Relaxed structures: amorphous SiO2/HfO2 with an oxide layer of 50% B and 50% Eu

Each slab has the added oxide between SiO2 below and HfO2 above. Learned potentials melted, quenched and relaxed it. DFT then relaxed only its middle, for up to 12 steps.

A slab (B4Eu4Hf24O108Si24), relaxed in r2SCAN:
164
Lattice="10.5 0 0 0 10.5 0 0 0 29" pbc="T T F"
O 5.676 0.878 5.157
O 5.989 3.707 5.289
O 4.788 8.552 5.373
O 7.83 5.786 5.565
O 5.156 6.067 5.92
Si 5.959 2.256 6.04
O -0.001 6.681 6.012
Si 5.198 10.013 5.976
Si 6.423 5.077 6.066
O 2.629 6.923 6.052
Si 4.192 7.309 6.279
O 2.158 2.069 6.434
O 1.403 4.589 6.429
Si 8.938 6.659 6.42
O 8.448 8.192 6.413
O 8.978 0.225 6.648
O 3.774 10.405 6.646
O 7.445 2.252 6.663
Si 1.363 6.176 6.752
O 10.113 2.678 6.955
O 6.44 9.789 6.997
O 4.737 2.256 7.139
Si 1.163 3.161 7.115
Si 3.377 1.341 7.229
Si 8.029 9.513 7.205
Si 8.837 1.728 7.26
O 6.666 4.734 7.66
O 8.926 6.031 7.93
O 4.245 7.67 7.877
O 1.363 6.406 8.38
O 6.693 7.176 8.501
Si 7.486 5.762 8.614
O 2.813 1.052 8.727
O 1.645 3.34 8.671
O 8.263 9.516 8.816
O 8.643 1.626 8.867
Si 5.213 7.354 9.117
Si 2.42 2.332 9.696
O 4.76 5.94 9.707
Si 8.597 0.266 9.799
Si 1.432 6.335 10.047
O 7.5 5.152 10.075
O 5.204 8.468 10.293
O 9.957 10.433 10.542
O 3.716 2.523 10.606
O 1.669 7.812 10.557
O 7.323 0.505 10.845
O 1.168 2.148 10.773
O 2.581 5.33 10.797
O 0.011 5.826 10.865
Si 4.166 5.672 11.175
Si 7.066 4.597 11.517
O 7.299 3.008 11.603
Eu 1.01 9.514 11.654
Si 4.529 8.541 11.776
O 3.438 9.733 11.814
O 5.457 4.843 11.852
Si 7.38 1.467 12.141
O 4.045 7.017 12.107
Si 9.64 6.228 12.166
Si 1.292 2.36 12.35
Eu 4.079 1.307 12.433
O 8.254 5.408 12.391
O 9.525 7.885 12.442
O 8.809 1.064 12.827
O 1.649 0.895 12.946
O 2.531 3.248 12.923
O 5.595 9.003 12.945
O -0.001 3.022 13.15
O 6.187 1.258 13.252
O 0.034 6.185 13.661
Si 9.376 2.06 13.961
Si 10.19 7.865 14.004
O 0.918 8.896 14.032
B 6.169 8.518 14.091
O 8.055 2.972 14.191
O 6.356 7.175 14.2
Eu 1.589 4.558 14.354
O 3.973 0.809 14.786
O 6.584 5.05 14.981
O 6.542 9.352 15.133
Eu 1.644 0.623 15.216
O 10.056 1.313 15.171
O 3.284 5.603 15.178
B 6.66 6.384 15.278
O 9.22 7.995 15.259
Hf 5.781 0.743 15.441
Si 7.34 3.718 15.419
O 1.683 3.008 15.944
O 6.201 2.73 16.099
O 8.676 3.982 16.27
B 3.308 5.728 16.487
O 6.99 6.859 16.512
Hf 8.169 8.561 16.877
O 7.873 -0.001 17.103
O 2.761 6.796 17.193
O 2.203 0.103 17.32
O 5.251 0.704 17.408
O 3.684 4.721 17.419
O 10.486 9.106 17.679
O 0.134 4.805 17.761
Hf 1.605 3.296 17.857
Hf 1.983 8.606 17.879
O 6.873 4.601 18.007
O 3.982 8.932 18.035
Hf 8.821 3.54 18.12
Hf 5.408 3.073 18.228
O 6.571 8.573 18.264
O 10.489 2.122 18.404
O 3.269 2.387 18.398
O 8.784 7.139 18.547
O 7.478 2.199 18.583
B 5.19 8.515 18.739
Hf 6.872 0.311 18.914
Hf 3.706 0.478 18.899
Hf 10.432 0.16 18.99
Hf 6.98 6.266 18.997
Hf 3.401 5.861 19.189
Hf 10.431 6.122 19.224
O 5.064 7.138 19.223
O 1.622 7.228 19.346
O 5.296 1.665 19.609
O 4.97 4.544 19.637
O 1.807 4.595 19.605
O 1.751 9.931 19.614
O 8.695 10.033 19.646
O 8.784 4.825 19.679
O 5.217 9.662 19.713
O 3.454 0.561 21.268
O 6.954 0.565 21.269
O 10.447 0.566 21.27
O 3.455 5.811 21.267
O 6.953 5.814 21.267
O 10.446 5.815 21.268
O 3.459 3.285 21.46
O 6.959 3.288 21.465
O 10.458 3.29 21.465
O 3.459 8.536 21.461
O 6.96 8.539 21.465
O 10.457 8.54 21.465
Hf 1.709 4.402 21.752
Hf 5.208 4.403 21.752
Hf 8.707 4.405 21.755
Hf 1.709 9.652 21.752
Hf 5.21 9.652 21.753
Hf 8.707 9.655 21.756
Hf 3.459 1.816 22.852
Hf 6.958 1.817 22.855
Hf 10.457 1.819 22.854
Hf 3.459 7.065 22.85
Hf 6.959 7.066 22.854
Hf 10.457 7.068 22.853
O 1.705 0.523 23.222
O 5.209 0.523 23.224
O 8.704 0.526 23.229
O 1.705 5.773 23.22
O 5.208 5.772 23.223
O 8.703 5.775 23.227
O 1.711 2.964 23.278
O 5.207 2.964 23.279
O 8.71 2.967 23.28
O 1.711 8.213 23.278
O 5.208 8.214 23.279
O 8.71 8.217 23.281

A slab (B4Eu4Hf24O108Si24), relaxed in r2SCAN:
164
Lattice="10.5 0 0 0 10.5 0 0 0 29" pbc="T T F"
O 1.223 1.496 5.348
O 0.797 4.043 5.341
O 8.543 4.627 5.317
O 10.306 6.548 5.339
O 3.434 2.932 5.633
O 5.775 4.204 5.578
O 0.224 9.252 5.677
Si 10.056 5 5.822
Si 1.808 2.898 5.957
Si 1.114 0.074 6.13
Si 7.151 4.893 6.141
O 6.842 6.506 6.173
O 2.092 7.518 6.169
Si 0.482 7.724 6.221
O 2.669 10.062 6.183
Si 4.738 3.371 6.535
O 4.549 8.046 6.479
Si 3.081 8.616 6.817
Si 5.918 7.465 7.11
O 5.706 2.26 7.306
O 0.391 0.531 7.498
O 10.038 4.964 7.453
O 1.788 3.089 7.595
O 7.397 4.171 7.588
O 6.677 8.809 7.592
O 8.363 1.619 7.683
O 4.088 4.281 7.732
O 0.072 7.45 7.797
Si 7.131 2.637 8.072
Si 9.507 0.617 8.305
O 5.611 6.534 8.403
O 2.691 8.867 8.382
O 8.942 9.605 8.41
Si 2.647 4.184 8.467
O 1.87 5.605 8.457
Si 0.286 5.98 8.477
Si 7.537 9.067 8.938
O 7.241 2.518 9.668
Si 6.51 6.401 9.747
O 9.618 1.224 9.84
O 7.463 7.719 9.827
O 7.62 5.242 9.873
Si 2.924 9.289 9.922
O 6.939 10.242 9.879
O 2.752 3.772 10.025
O 10.178 5.917 9.963
O 4.488 9.627 10.088
O 2.028 0.086 10.365
Si 8.558 2.206 10.572
Si 8.981 5.169 10.739
O 9.347 3.591 10.92
O 5.43 6.115 10.922
O 2.562 8.116 11.019
Si 5.754 10.071 10.995
O 6.057 3.562 11.589
Si 2.587 3.664 11.649
O 5.469 1.02 11.664
Si 2.003 0.684 11.898
O 2.82 2.08 11.982
Si 5.316 4.913 12.008
O 7.963 1.792 12.055
O 6.144 9.042 12.132
O 8.667 5.826 12.184
Si 6.366 2.157 12.333
O 1.21 4.058 12.345
O 3.784 4.576 12.33
O 0.564 0.762 12.635
Si 2.543 8.448 12.617
O 2.866 10.076 12.786
O 6.241 5.482 13.249
O 1.138 8.321 13.391
O 3.665 7.672 13.506
Eu 10.459 2.885 13.632
Si 7.886 5.459 13.567
O 6.096 2.449 13.89
Eu 5.945 7.845 13.876
O 8.61 4.211 14.26
O 7.908 6.678 14.644
Hf 0.873 9.914 14.638
O 1.038 1.364 15.049
B 5.279 2.252 14.98
O 5.039 0.981 15.374
O 1.39 6.094 15.355
Hf 2.987 7.21 15.495
O 4.919 6.566 15.61
O 4.809 3.356 15.659
O 0.392 3.946 15.692
O 9.807 9.523 15.68
O 6.221 8.791 15.89
O 2.237 9.051 15.9
O 2.699 4.226 16.242
B 1.34 4.977 16.215
Eu 9.247 5.592 16.245
B 4.048 4.118 16.514
Eu 1.515 2.36 16.883
Hf 5.743 10.436 16.882
Hf 6.444 6.976 16.951
O 7.286 5.078 17.233
O 8.431 7.557 17.266
O 0.769 5.323 17.53
O 3.06 7.11 17.483
Hf 9.429 9.257 17.592
O 4.555 4.586 17.696
O 7.705 10.393 17.698
O 0.838 0.026 17.773
O 5.882 1.746 17.843
O 4.055 10.144 17.894
Hf 2.317 8.906 18.206
O 0.392 8.023 18.429
Hf 6.294 3.768 18.537
O 5.511 7.396 18.538
O 0.023 2.687 18.69
O 2.618 2.009 18.858
O 8.229 2.986 18.946
B 9.505 3.523 19.12
Hf 4.085 6.215 19.335
Hf 7.454 1.002 19.45
Hf 0.927 6.201 19.371
Hf 0.841 0.996 19.518
Hf 4.317 1.102 19.465
O 9.418 0.039 19.714
O 9.729 4.738 19.72
O 2.442 4.994 19.829
O 2.528 7.55 19.765
O 5.731 5.026 19.899
O 2.406 10.208 19.917
O 5.931 10.277 19.87
O 5.862 2.386 20.051
O 0.664 0.919 21.527
O 4.171 0.916 21.521
O 7.676 0.916 21.522
O 0.674 6.171 21.535
O 4.18 6.171 21.527
O 7.675 6.169 21.53
O 0.671 3.645 21.725
O 4.175 3.642 21.712
O 7.674 3.641 21.721
O 0.669 8.891 21.727
O 4.17 8.891 21.721
O 7.674 8.888 21.723
Hf 2.425 4.761 22.011
Hf 5.925 4.76 22.009
Hf 9.422 4.761 22.017
Hf 2.42 10.008 22.01
Hf 5.923 10.005 22.004
Hf 9.42 10.008 22.011
Hf 0.67 2.173 23.111
Hf 4.173 2.173 23.103
Hf 7.671 2.168 23.108
Hf 0.671 7.424 23.121
Hf 4.173 7.422 23.114
Hf 7.672 7.421 23.117
O 2.42 0.881 23.478
O 5.923 0.877 23.473
O 9.418 0.878 23.484
O 2.425 3.321 23.533
O 5.919 3.319 23.534
O 9.42 3.32 23.541
O 2.43 6.129 23.486
O 5.923 6.127 23.487
O 9.421 6.128 23.493
O 2.421 8.572 23.541
O 5.922 8.57 23.537
O 9.42 8.572 23.545

A slab (B4Eu4Hf24O108Si24), relaxed in r2SCAN:
164
Lattice="10.5 0 0 0 10.5 0 0 0 29" pbc="T T F"
O 4.267 8.167 5.197
O 4.216 2.88 5.325
O 5.078 5.465 5.25
O 3.462 0.288 5.44
O 9.48 2.924 5.637
O 1.594 2.156 5.719
O 6.843 3.628 5.689
O 1.657 8.867 5.836
Si 5.203 6.975 5.876
Si 3.259 9.254 5.947
Si 3.172 1.799 5.996
Si 5.261 3.991 5.95
O 6.788 7.422 5.979
O 10.28 0.239 6.072
O 8.656 5.58 6.16
O 9.494 8.159 6.208
Si 0.085 1.847 6.268
Si 8.335 3.964 6.264
Si 8.275 7.118 6.64
Si 0.212 9.227 6.559
O 4.516 6.729 7.316
O 3.715 9.208 7.518
O 3.427 1.845 7.607
O 4.916 3.97 7.563
O 8.313 3.641 7.845
O 0.013 2.103 7.87
O 0.502 9.185 8.178
O 8.092 7.309 8.26
Si 3.869 7.798 8.315
Si 4.4 2.756 8.536
Si 9.313 2.744 8.738
O 2.362 7.375 8.743
O 5.733 1.923 8.931
O 10.455 6.792 9.258
Si 0.967 8.064 9.272
O 8.307 1.575 9.361
O 3.736 3.701 9.645
Si 8.877 6.815 9.591
O 4.755 8.169 9.66
Si 6.901 2.03 9.989
O 10.019 3.319 10.07
O 6.805 3.592 10.285
O 8.45 5.464 10.329
O 8.608 7.942 10.673
O 0.914 8.788 10.74
Si 3.34 3.577 11.193
Si 7.287 4.788 11.217
Si 4.977 8.62 11.197
O 6.467 1.22 11.345
O 1.79 3.803 11.264
O 6.124 5.942 11.279
O 3.88 2.077 11.471
Si 0.262 3.371 11.531
O 4.295 10.045 11.624
O 6.5 8.904 11.677
Si 4.948 1.001 11.979
Si 8.019 8.489 12.044
O 4.234 7.481 12.15
O 0.358 1.854 12.178
O 4.014 4.695 12.177
Si 0.319 9.085 12.265
Si 4.943 5.991 12.386
O 9.224 9.531 12.399
O 10.097 4.463 12.454
O 7.422 4.111 12.677
O 1.261 10.289 12.925
B 1.308 1.236 12.977
O 7.884 7.354 13.235
O 0.614 7.815 13.217
O 5.262 1.36 13.508
O 2.255 1.828 13.71
Hf 7.08 2.489 13.868
O 5.575 6.061 13.86
Eu 9.893 5.905 13.998
Eu 2.742 8.837 14.282
Si 6.728 7.066 14.449
O 7.744 0.707 14.79
O 8.763 2.761 14.877
O 6.132 8.402 14.999
Hf 3.854 1.85 15.068
B 8.905 1.409 15.217
O 5.846 3.131 15.194
O 3.647 10.453 15.221
O 0.695 5.169 15.39
O 7.681 6.188 15.47
O 2.763 7.077 15.655
O 9.976 0.836 15.784
O 3.001 3.398 16.089
O 1.408 8.944 16.24
Hf 2.188 5.164 16.582
B 1.926 7.72 16.584
Eu 6.93 9.706 16.684
O 4.632 1.725 16.992
Hf 6.322 2.843 17.175
Si 7.745 6.183 17.159
Hf 0.178 10.308 17.34
O 8.973 9.2 17.434
O 7.545 1.41 17.531
O 9.264 6.435 17.569
O 7.216 4.701 17.668
O 1.651 6.981 17.681
O 6.895 7.425 17.773
O 1.798 1.138 18.037
O 3.819 5.025 18.046
O 1.514 4.064 18.146
Hf 3.369 2.865 18.224
O 6.286 10.058 18.803
O 5.416 3.158 18.909
O 3.939 7.388 18.872
O 9.816 0.759 18.958
O 0.515 8.959 19.002
B 4.022 5.938 19.148
Hf 9.344 7.753 19.111
Hf 7.836 0.715 19.478
Hf 2.067 7.833 19.678
Hf 6.809 4.477 19.831
Eu 5.907 8.058 19.772
Hf 1.086 1.24 19.903
O 5.278 5.738 19.861
O 0.258 6.484 19.917
Hf 0.984 4.616 19.953
O 2.779 2.564 20.136
O 8.026 6.131 20.14
O 7.821 2.637 20.181
O 0.132 2.874 20.244
O 2.812 5.816 20.179
O 8.335 9.298 20.217
O 2.863 9.529 20.299
O 1.673 0.813 21.855
O 6.923 0.81 21.855
O 1.673 4.311 21.857
O 6.921 4.312 21.857
O 1.673 7.812 21.854
O 6.924 7.808 21.854
O 4.201 0.812 22.056
O 9.453 0.809 22.055
O 4.201 4.314 22.055
O 9.451 4.306 22.056
O 4.202 7.812 22.053
O 9.452 7.809 22.052
Hf 3.091 2.563 22.34
Hf 8.34 2.557 22.341
Hf 3.09 6.064 22.34
Hf 8.341 6.058 22.339
Hf 3.091 9.561 22.34
Hf 8.341 9.56 22.34
Hf 0.429 0.807 23.442
Hf 5.676 0.81 23.442
Hf 0.427 4.306 23.442
Hf 5.676 4.312 23.443
Hf 0.426 7.808 23.441
Hf 5.678 7.81 23.441
O 1.724 2.559 23.813
O 6.971 2.559 23.811
O 1.725 6.062 23.813
O 6.975 6.063 23.814
O 1.724 9.559 23.813
O 6.973 9.563 23.811
O 4.531 2.564 23.868
O 9.783 2.557 23.867
O 4.534 6.064 23.867
O 9.784 6.058 23.864
O 4.533 9.56 23.866
O 9.783 9.558 23.866

A slab (B4Eu4Hf24O108Si24), relaxed in r2SCAN:
164
Lattice="10.5 0 0 0 10.5 0 0 0 29" pbc="T T F"
O 6.141 0.869 5.169
O 5.346 5.989 5.347
O 4.824 8.987 5.29
O 6.362 3.542 5.395
O 8.602 1.873 5.455
O 3.577 0.885 5.789
Si 7.016 2.098 5.795
Si 4.957 0.007 5.897
O 0.947 1.643 5.929
O 10.083 3.88 5.918
O 1.465 5.712 6.023
O 9.335 6.486 5.979
Si 5.143 7.518 5.957
Si 9.977 2.309 6.264
Si 5.979 4.816 6.325
O 6.708 7.78 6.437
Si 10.425 5.354 6.475
Si 2.174 0.802 6.609
O 1.809 9.721 6.581
O 3.753 7.246 6.82
Si 7.979 6.825 6.855
O 7.331 5.355 7.044
Si 2.366 6.455 7.174
O 6.782 2.084 7.408
O 5.356 10.391 7.494
O 5.014 4.557 7.606
O 1.222 7.476 7.719
O 9.706 1.882 7.811
Si 1.21 9.049 7.929
O 10.347 5.186 8.09
O 2.41 1.189 8.206
O 8.545 7.534 8.175
O 10.334 9.829 8.204
Si 6.513 0.741 8.265
O 2.702 5.34 8.301
O 7.905 10.429 8.284
Si 9.359 0.531 8.645
Si 4.13 4.897 8.922
O 2.273 9.341 9.152
Si 2.471 0.386 9.612
O 4.09 3.424 9.605
O 6.069 1.448 9.693
Si 10.349 4.986 9.703
Si 8.852 7.368 9.766
O 4.597 6.102 9.864
O 8.988 5.767 10.148
O 10.386 7.944 10.085
O 9.284 0.833 10.223
O 3.782 0.842 10.393
Si 4.75 2.141 10.379
O 1.104 5.718 10.426
O 1.287 0.727 10.617
O 10.392 3.619 10.603
O 7.683 7.975 10.694
Si 1.046 7.207 11.031
O 2.636 7.531 11.183
Si 4.038 6.679 11.293
Si 10.388 0.68 11.387
O 5.184 7.697 11.783
O 4.862 2.784 11.885
O 2.273 3.236 11.947
Si 6.785 7.4 11.976
Si 0.671 3.338 12.08
O 6.992 5.823 12.088
O 3.833 5.348 12.215
O 10.143 9.835 12.197
O 10.41 1.922 12.418
O 0.351 7.33 12.498
Si 3.705 3.756 12.555
Eu 8.368 4.527 13.051
O 0.246 4.278 13.334
O 7.23 8.21 13.301
Si 0.078 8.74 13.283
O 3.678 3.576 14.161
O 1.312 9.092 14.233
O 7.244 3.322 14.34
B 8.024 7.936 14.405
O 9.362 8.55 14.357
O 8.291 6.415 14.501
O 9.196 4.56 15.545
B 9.116 5.947 15.481
Eu 0.856 3.915 15.69
O 7.4 8.277 15.743
O 0.138 1.766 15.755
Hf 4.166 3.49 16.06
Eu 0.408 8.794 16.146
B 1.302 1.271 16.2
O 2.47 2.063 16.216
Hf 7.314 3.669 16.209
O 5.634 4.843 16.186
O 9.883 6.701 16.29
O 5.763 2.254 16.461
O 2.822 4.955 16.632
B 8.098 8.802 16.796
O 8.967 9.841 16.831
O 1.473 0.106 16.973
Eu 5.961 6.616 17.503
O 7.811 5.332 17.64
O 7.964 2.334 17.669
O 0.533 4.838 17.867
O 3.874 7.726 17.95
O 7.898 8.033 17.987
O 4.017 2.697 18.126
O 0.899 7.5 18.162
O 0.742 2.15 18.291
Hf 2.555 6.073 18.312
Hf 2.621 1.184 18.433
Hf 9.41 1.167 18.395
Hf 6.027 1.533 18.367
Hf 9.494 6.103 18.42
O 4.55 0.105 18.586
O 4.571 5.392 18.857
O 7.391 0.211 19.025
O 9.809 9.952 19.42
O 2.284 9.995 19.531
Hf 4.087 8.829 19.578
Hf 0.516 3.631 19.725
Hf 4.1 3.75 19.839
O 2.285 4.756 19.797
Hf 0.796 8.683 19.798
Hf 7.897 8.978 19.786
O 9.587 4.922 19.941
O 6.001 8.077 19.945
O 9.577 2.108 20.146
O 5.768 2.476 20.075
O 9.453 7.545 20.128
O 2.56 2.229 20.2
O 2.54 7.498 20.204
O 0.733 3.468 21.84
O 4.226 3.47 21.838
O 7.734 3.467 21.837
O 0.731 8.717 21.835
O 4.226 8.72 21.835
O 7.734 8.718 21.832
O 0.736 0.941 22.03
O 4.234 0.945 22.029
O 7.735 0.943 22.031
O 0.737 6.19 22.031
O 4.234 6.194 22.03
O 7.736 6.191 22.025
Hf 2.484 2.062 22.323
Hf 5.986 2.06 22.321
Hf 9.486 2.059 22.323
Hf 2.484 7.311 22.321
Hf 5.986 7.309 22.316
Hf 9.487 7.308 22.318
Hf 0.736 4.724 23.424
Hf 4.234 4.727 23.421
Hf 7.736 4.726 23.418
Hf 0.734 9.973 23.42
Hf 4.234 9.976 23.419
Hf 7.735 9.972 23.418
O 2.486 0.626 23.849
O 5.985 0.624 23.848
O 9.486 0.622 23.849
O 2.484 3.434 23.794
O 5.984 3.435 23.789
O 9.485 3.432 23.793
O 5.988 5.875 23.845
O 9.484 5.875 23.847
O 2.482 8.684 23.791
O 5.985 8.683 23.784
O 9.484 8.681 23.787
O 2.487 5.877 23.851

A slab (B4Eu4Hf24O108Si24), relaxed in r2SCAN:
164
Lattice="10.5 0 0 0 10.5 0 0 0 29" pbc="T T F"
O 1.266 4.502 5.234
O 0.423 7.21 5.343
O 9.204 5.132 5.411
O 2.024 1.841 5.56
O 6.231 4.824 5.599
O 1.295 9.807 5.627
O 7.524 7.031 5.668
O 6.347 9.361 5.749
Si 0.225 5.643 5.799
O 9.134 9.117 5.782
O 3.734 3.728 5.943
Si 7.704 5.474 6.005
Si 2.143 3.384 6.063
Si 0.193 8.676 6.067
Si 7.675 8.526 6.229
O 3.873 10.435 6.151
Si 2.305 0.413 6.293
Si 4.957 4.532 6.627
Si 5.14 9.681 6.824
O 4.251 5.845 7.266
O 0.579 5.734 7.392
O 1.551 3.405 7.605
O 7.866 5.01 7.554
O 4.654 8.32 7.563
O 0.396 8.59 7.659
O 5.615 3.677 7.844
O 2.048 0.667 7.877
O 7.579 8.41 7.855
O 5.914 10.472 8.026
O 7.849 2.363 8.293
Si 7.139 3.821 8.373
Si 4.088 7.032 8.353
Si 1.022 4.642 8.517
O 2.556 7.418 8.704
Si 7.001 9.549 8.849
O 10.283 1.336 8.91
Si 1.189 8.236 9.007
Si 1.208 0.661 9.227
Si 8.752 1.501 9.345
O 8.21 10.489 9.353
O 2.376 4.834 9.47
O 10.287 4.684 9.592
O 5.004 6.721 9.617
O 1.263 9.64 9.799
O 7.025 4.139 9.979
O 0.401 7.212 10.02
O 6.234 9.185 10.219
O 1.878 1.576 10.339
O 8.639 2.265 10.784
Si 0.001 5.834 10.791
O 4.235 0.493 10.867
Si 2.672 4.688 11.088
Si 4.922 6.817 11.228
Si 7.426 3.243 11.273
Si 5.191 9.737 11.343
Si 3.098 1.593 11.379
O 3.316 3.22 11.479
O 3.783 5.744 11.633
O 9.15 6.174 11.626
O 1.2 5.132 11.685
O 4.46 8.321 11.711
O 6.404 6.464 11.783
O 6.297 2.247 11.88
O 7.687 4.272 12.512
Si 7.779 5.923 12.473
O 5.991 10.281 12.655
O 2.668 1.033 12.82
Si 6.54 1.23 13.131
O 1.84 9.022 13.478
O 8.103 1.118 13.596
O 0.83 6.852 13.826
O 7.682 6.427 14.002
Si 2.481 10.428 13.988
B 0.876 8.184 14.055
O 5.879 1.848 14.508
O 1.941 3.519 14.574
O 4.129 4.435 14.728
O 3.865 10.219 14.789
O 1.343 0.508 15.007
B 3.276 3.439 14.987
O 10.48 8.666 15.063
Eu 6.127 4.918 15.273
Hf 8.055 1.569 15.505
Eu 0.982 5.454 15.516
O 10.042 3.571 15.573
O 3.486 2.321 15.801
Eu 8.101 7.78 15.848
O 7.723 3.538 15.922
Hf 1.102 2.317 16.029
Hf 4.87 0.828 16.076
O 6.866 0.203 16.22
O 9.19 5.703 16.183
O 9.793 1.091 16.331
B 8.976 4.18 16.327
O 6.166 6.827 16.35
Hf 0.415 9.877 16.611
O 1.586 3.803 17.299
O 4.443 9.644 17.296
O 2.135 8.873 17.403
O 9.198 9.169 17.383
O 1.585 0.911 17.48
O 5.296 4.57 17.648
O 0.978 6.462 17.602
B 3.496 8.676 17.557
O 9.088 4.025 17.816
O 5.17 1.464 18.122
O 7.987 7.048 18.136
Hf 9.669 6.029 18.302
Hf 5.849 6.555 18.342
O 3.913 7.581 18.293
O 6.348 8.455 18.942
Hf 5.316 3.323 19.16
Hf 1.821 4.015 19.233
Hf 5.307 10.171 19.17
Hf 8.466 8.859 19.261
Hf 1.676 0.909 19.396
O 7.132 2.621 19.393
Eu 1.838 7.542 19.448
O 0.351 2.427 19.532
O 3.152 2.59 19.481
Hf 8.982 3.108 19.57
O 10.058 7.582 19.584
O 10.378 4.91 19.839
O 6.575 5.299 19.815
O 3.06 5.473 19.789
O 0.024 10.325 19.768
O 3.35 10.275 19.837
O 7.152 0.009 19.87
O 1.645 3.869 21.434
O 5.149 3.861 21.438
O 8.645 3.864 21.435
O 1.64 9.115 21.434
O 5.146 9.112 21.44
O 8.636 9.115 21.438
O 1.645 1.139 21.636
O 5.146 1.136 21.643
O 8.643 1.14 21.638
O 1.643 6.391 21.62
O 5.142 6.385 21.628
O 8.64 6.389 21.624
Hf 3.393 0.025 21.93
Hf 6.894 0.022 21.931
Hf 10.392 0.025 21.924
Hf 3.391 5.272 21.918
Hf 6.892 5.27 21.918
Hf 10.392 5.274 21.913
Hf 1.645 2.611 23.02
Hf 5.147 2.607 23.025
Hf 8.647 2.61 23.022
Hf 1.641 7.855 23.014
Hf 5.143 7.853 23.018
Hf 8.641 7.854 23.017
O 3.392 3.898 23.39
O 6.897 3.898 23.393
O 10.394 3.9 23.386
O 3.39 6.703 23.444
O 6.892 6.701 23.445
O 10.393 6.704 23.44
O 3.388 9.143 23.392
O 6.891 9.142 23.398
O 10.388 9.144 23.389
O 3.394 1.459 23.457
O 6.896 1.457 23.459
O 10.396 1.459 23.451

A slab (B4Eu4Hf24O108Si24), relaxed in r2SCAN:
164
Lattice="10.5 0 0 0 10.5 0 0 0 29" pbc="T T F"
O 4.432 2.27 5.128
O 1.666 3.479 5.245
O 6.175 0.134 5.413
O 7.003 2.709 5.546
O 9.395 3.806 5.472
O 8.606 9.774 5.797
Si 5.783 1.675 5.855
Si 3.135 2.977 5.861
O 7.207 5.324 6.088
O 6.801 7.912 6.07
O 0.163 8.031 6.12
Si 0.353 3.848 6.196
Si 7.929 3.869 6.199
Si 7.053 9.508 6.239
O 0.58 0.2 6.353
O 3.737 4.37 6.426
Si 10.016 9.482 6.536
O 2.503 6.864 6.573
O 0.433 5.36 6.813
O 2.725 1.775 6.866
Si 6.63 6.561 6.975
Si 0.928 6.899 7.026
Si 3.577 5.791 7.172
O 0.365 2.667 7.343
O 5.041 6.431 7.263
Si 1.262 1.297 7.356
O 5.627 1.62 7.489
O 8.175 3.65 7.785
O 6.676 9.743 7.812
O 9.646 9.429 8.104
O 7.392 6.573 8.419
Si 6.426 0.661 8.547
O 2.892 5.455 8.603
O 0.65 7.372 8.581
O 1.536 0.612 8.785
O 7.923 1.244 8.81
Si 8.006 2.806 9.133
Si 10.245 8.563 9.332
O 5.617 0.22 9.879
O 6.595 3.025 9.864
Si 7.812 6.832 9.957
O 4.741 4.547 10.119
O 8.955 7.963 10.096
O 9.125 3.081 10.247
Si 3.307 5.273 10.156
Si 1.532 0.311 10.356
O 0.503 9.527 10.431
O 4.119 2.079 10.624
O 8.565 5.545 10.625
Si 5.273 3.189 10.739
O 6.433 7.195 10.699
O 3.017 10.246 10.672
O 2.196 4.286 10.787
Si 4.414 0.51 10.929
O 3.754 6.589 11.025
O 1.239 1.701 11.214
Si 9.093 4.23 11.383
Si 5.217 6.907 11.738
Si 1.476 3.239 11.805
O 0.029 4.003 12.096
O 5.661 3.162 12.301
O 4.857 0.231 12.453
O 8.055 4.11 12.667
O 5.769 5.698 12.669
O 5.048 8.188 12.653
Si 6.428 4.309 13.116
O 2.316 3.21 13.189
Si 4.451 9.473 13.418
O 2.845 9.3 13.498
Si 2.098 3.868 14.7
O 6.532 4.113 14.688
O 2.345 5.459 14.713
O 5.149 9.696 14.906
O 0.535 3.531 15.027
Eu 8.865 3.714 14.953
Hf 1.69 9.306 15.088
O 6.013 7.482 15.221
O 10.447 10.332 15.304
O 9.035 1.653 15.437
B 9.162 0.309 15.523
B 5.675 8.653 15.739
O 2.485 0.383 15.906
O 2.827 3.108 15.938
O 0.901 7.731 16.027
O 8.153 10.024 16.013
O 8.459 5.615 16.065
O 3.297 8.381 16.17
Eu 6.168 5.711 16.348
Hf 2.587 6.56 16.372
Eu 0.833 1.835 16.581
O 4.043 5.201 16.936
O 5.672 8.941 17.114
B 9.205 5.429 17.191
Hf 3.941 10.189 17.219
B 7.969 10.189 17.389
O 9.498 4.092 17.481
O 4.627 1.513 17.604
Hf 3.79 3.344 17.905
O 7.193 0.638 17.96
O 9.516 6.491 18
O 1.928 6.574 18.239
O 8.826 9.402 18.194
O 9.691 1.537 18.329
Eu 0.494 8.491 18.329
O 2.198 10.113 18.309
O 2.028 2.475 18.413
O 6.111 6.471 18.452
O 5.676 3.503 18.813
O 4.661 9.977 19.177
Hf 9.359 3.193 19.397
Hf 5.872 8.381 19.392
Hf 5.815 1.181 19.475
O 3.607 4.691 19.632
Hf 8.914 0.24 19.829
Hf 1.953 0.971 19.831
O 7.87 4.68 19.835
O 0.143 4.715 19.89
Hf 5.641 5.231 19.892
Hf 9.067 6.245 19.941
Hf 1.875 5.642 19.956
O 0.304 10.066 19.985
O 7.031 9.947 20.134
O 3.908 1.828 20.283
O 7.754 2.019 20.253
O 0.445 7.244 20.321
O 4.409 7.293 20.288
O 0.385 2.164 20.43
O 7.489 7.381 20.376
O 2.232 0.809 21.958
O 5.734 0.813 21.958
O 9.24 0.809 21.959
O 2.231 6.059 21.959
O 5.73 6.061 21.957
O 9.24 6.06 21.959
O 2.232 3.337 22.154
O 5.729 3.34 22.151
O 9.229 3.337 22.156
O 2.228 8.587 22.158
O 5.728 8.589 22.154
O 9.226 8.586 22.157
Hf 0.481 2.224 22.442
Hf 3.98 2.225 22.441
Hf 7.478 2.227 22.443
Hf 0.478 7.474 22.445
Hf 3.978 7.476 22.443
Hf 7.477 7.476 22.445
Hf 2.232 4.811 23.543
Hf 5.729 4.811 23.542
Hf 9.233 4.811 23.543
Hf 2.229 10.061 23.544
Hf 5.729 10.062 23.543
Hf 9.23 10.06 23.543
O 0.481 0.854 23.916
O 3.979 0.856 23.914
O 7.481 0.856 23.913
O 0.482 6.105 23.918
O 3.979 6.107 23.916
O 7.481 6.105 23.913
O 0.481 3.664 23.965
O 3.982 3.665 23.968
O 7.477 3.666 23.967
O 0.477 8.914 23.968
O 3.98 8.916 23.969
O 7.475 8.915 23.971
